Relaxed structures: P63/mmc RhTe(10-10) on P63/mmc Hf(10-11)

4 cells of RhTe(10-10) on 5 of Hf(10-11), with [2-423] along [4-51-3]; the film is strained by +0.6% and −0.7% in the plane and +0.2% along its normal. The learned potential PET-MAD placed the film on the substrate, for up to three pairs of terminations. DFT then relaxed up to 6 Å on each side of the interface, with the rest of the substrate held and the rest of the film rigid, and the same atoms of each slab alone.

The interface (50 Hf, 32 Rh and 32 Te atoms), relaxed in r2SCAN+rVV10:
114
Lattice="-7.9568 -5.7287 0 7.9568 -5.7287 0 0 0 38.4" pbc="T T F"
Hf 0.001 -10.298 7.042
Hf -4.773 -4.57 7.042
Hf -1.591 -4.57 7.042
Hf 1.592 -4.57 7.042
Hf 4.775 -4.57 7.042
Hf -3.187 -7.151 7.409
Hf -0.004 -7.151 7.409
Hf 3.179 -7.151 7.409
Hf -1.595 -1.422 7.409
Hf 1.587 -1.422 7.409
Hf -1.589 -9.029 9.293
Hf 1.594 -9.029 9.293
Hf -3.18 -3.3 9.293
Hf 0.003 -3.3 9.293
Hf 3.185 -3.3 9.293
Hf -4.777 -5.935 9.767
Hf -1.594 -5.935 9.767
Hf 1.588 -5.935 9.767
Hf 4.771 -5.935 9.767
Hf -0.003 -0.206 9.767
Hf -3.183 -7.723 11.78
Hf 0 -7.722 11.78
Hf 3.183 -7.723 11.78
Hf -1.591 -1.994 11.78
Hf 1.591 -1.994 11.78
Hf -6.365 -4.637 12.183
Hf -3.183 -4.637 12.183
Hf 0 -4.637 12.183
Hf 3.183 -4.637 12.183
Hf 6.365 -4.637 12.183
Hf -4.768 -6.449 14.124
Hf -1.593 -6.448 14.125
Hf -0.048 -0.662 14.149
Hf 1.644 -6.389 14.151
Hf 4.773 -6.388 14.262
Hf 3.19 -9.054 14.585
Hf -1.59 -3.323 14.587
Hf -3.182 -9.06 14.719
Hf -0.041 -9.036 14.657
Hf 1.641 -3.307 14.664
Hf -6.346 -5.186 16.291
Hf -3.178 -5.181 16.322
Hf -0.014 -5.183 16.297
Hf 6.387 -5.104 16.633
Hf 3.17 -5.102 16.65
Hf 1.638 -7.844 17.01
Hf -0.034 -2.11 17.016
Hf -1.581 -7.732 17.145
Hf -4.771 -7.727 17.151
Hf 4.779 -7.883 17.259
Rh -4.78 -3.943 18.071
Rh -1.579 -3.936 18.077
Rh 0.073 -9.404 18.159
Rh 1.53 -3.667 18.172
Te -6.933 -6.071 18.999
Te 0.609 -6.07 18.996
Te 4.797 -5.564 19.035
Te -3.164 -6.25 19.101
Rh 2.869 -7.317 19.657
Rh -1.235 -1.59 19.67
Rh -5.175 -7.699 20.04
Rh -1.15 -7.699 20.037
Te -3.162 -3.065 20.751
Te 0.961 -8.919 20.945
Te 0.674 -3.191 20.95
Te -3.161 -8.982 21.139
Te 2.794 -6.156 22.137
Te 6.803 -6.154 22.141
Te -5.129 -6.156 22.224
Te -1.187 -6.157 22.223
Rh 0.841 -10.434 23.225
Rh -3.157 -4.689 23.233
Rh 0.8 -4.706 23.222
Rh 0.832 -7.566 23.33
Rh 4.798 -7.592 23.256
Rh 4.799 -4.745 23.269
Rh 0.809 -1.836 23.333
Rh -3.158 -7.552 23.396
Te -1.169 -9.005 24.445
Te 2.81 -9.005 24.445
Te -1.169 -3.277 24.445
Te 2.81 -3.277 24.445
Te -7.136 -6.141 25.592
Te -3.158 -6.141 25.592
Te 0.821 -6.141 25.592
Te 4.799 -6.141 25.592
Rh -1.167 -10.441 26.775
Rh -5.149 -7.571 26.774
Rh -1.17 -7.571 26.774
Rh 2.808 -7.571 26.774
Rh -5.145 -4.712 26.775
Rh -1.167 -4.712 26.775
Rh 2.811 -4.712 26.775
Rh -1.17 -1.842 26.774
Te -3.158 -9.006 27.863
Te 0.82 -9.006 27.863
Te -3.158 -3.277 27.863
Te 0.82 -3.277 27.863
Te -5.15 -6.143 29.124
Te -1.172 -6.143 29.124
Te 2.806 -6.143 29.124
Te 6.785 -6.143 29.124
Rh 0.817 -10.386 30.085
Rh -3.158 -7.63 30.088
Rh 0.82 -7.63 30.088
Rh 4.799 -7.63 30.088
Rh -3.161 -4.658 30.085
Rh 0.817 -4.658 30.085
Rh 4.796 -4.658 30.085
Rh 0.82 -1.901 30.088
Te -1.172 -9.008 31.334
Te 2.807 -9.008 31.334
Te -1.172 -3.28 31.334
Te 2.807 -3.28 31.334

The strained slab of P63/mmc RhTe(10-10) alone (32 Rh and 32 Te atoms), relaxed in r2SCAN+rVV10:
64
Lattice="-7.9568 -5.7287 0 7.9568 -5.7287 0 0 0 25.92" pbc="T T F"
Te -7.125 -6.178 6.699
Te -3.146 -6.179 6.699
Te 0.832 -6.178 6.699
Te 4.81 -6.178 6.699
Rh -1.156 -10.517 7.934
Rh -5.136 -7.568 7.935
Rh -1.158 -7.568 7.935
Rh 2.82 -7.568 7.935
Rh -5.135 -4.788 7.934
Rh -1.156 -4.788 7.934
Rh 2.822 -4.788 7.934
Rh -1.158 -1.839 7.935
Te -3.146 -9.043 8.879
Te 0.832 -9.042 8.879
Te -3.146 -3.314 8.879
Te 0.832 -3.314 8.879
Te -5.135 -6.177 10.126
Te -1.156 -6.177 10.126
Te 2.822 -6.177 10.126
Te 6.801 -6.177 10.126
Rh 0.834 -10.471 11.229
Rh -3.145 -7.612 11.229
Rh 0.833 -7.612 11.229
Rh 4.811 -7.612 11.228
Rh -3.145 -4.742 11.23
Rh 0.833 -4.742 11.23
Rh 4.812 -4.743 11.23
Rh 0.833 -1.883 11.229
Te -1.156 -9.041 12.386
Te 2.823 -9.041 12.386
Te -1.156 -3.312 12.386
Te 2.823 -3.312 12.386
Te -7.123 -6.176 13.533
Te -3.145 -6.176 13.533
Te 0.833 -6.176 13.533
Te 4.812 -6.176 13.533
Rh -1.154 -10.476 14.716
Rh -5.136 -7.606 14.715
Rh -1.157 -7.606 14.715
Rh 2.821 -7.606 14.715
Rh -5.133 -4.747 14.716
Rh -1.154 -4.747 14.716
Rh 2.824 -4.747 14.716
Rh -1.157 -1.877 14.715
Te -3.146 -9.041 15.803
Te 0.833 -9.041 15.803
Te -3.146 -3.312 15.803
Te 0.833 -3.312 15.803
Te -5.137 -6.178 17.065
Te -1.159 -6.178 17.065
Te 2.819 -6.178 17.065
Te 6.798 -6.178 17.065
Rh 0.83 -10.422 18.026
Rh -3.145 -7.666 18.029
Rh 0.833 -7.666 18.029
Rh 4.812 -7.666 18.029
Rh -3.148 -4.693 18.026
Rh 0.83 -4.693 18.026
Rh 4.809 -4.693 18.026
Rh 0.833 -1.937 18.029
Te -1.159 -9.044 19.274
Te 2.819 -9.044 19.274
Te -1.159 -3.315 19.274
Te 2.819 -3.315 19.274
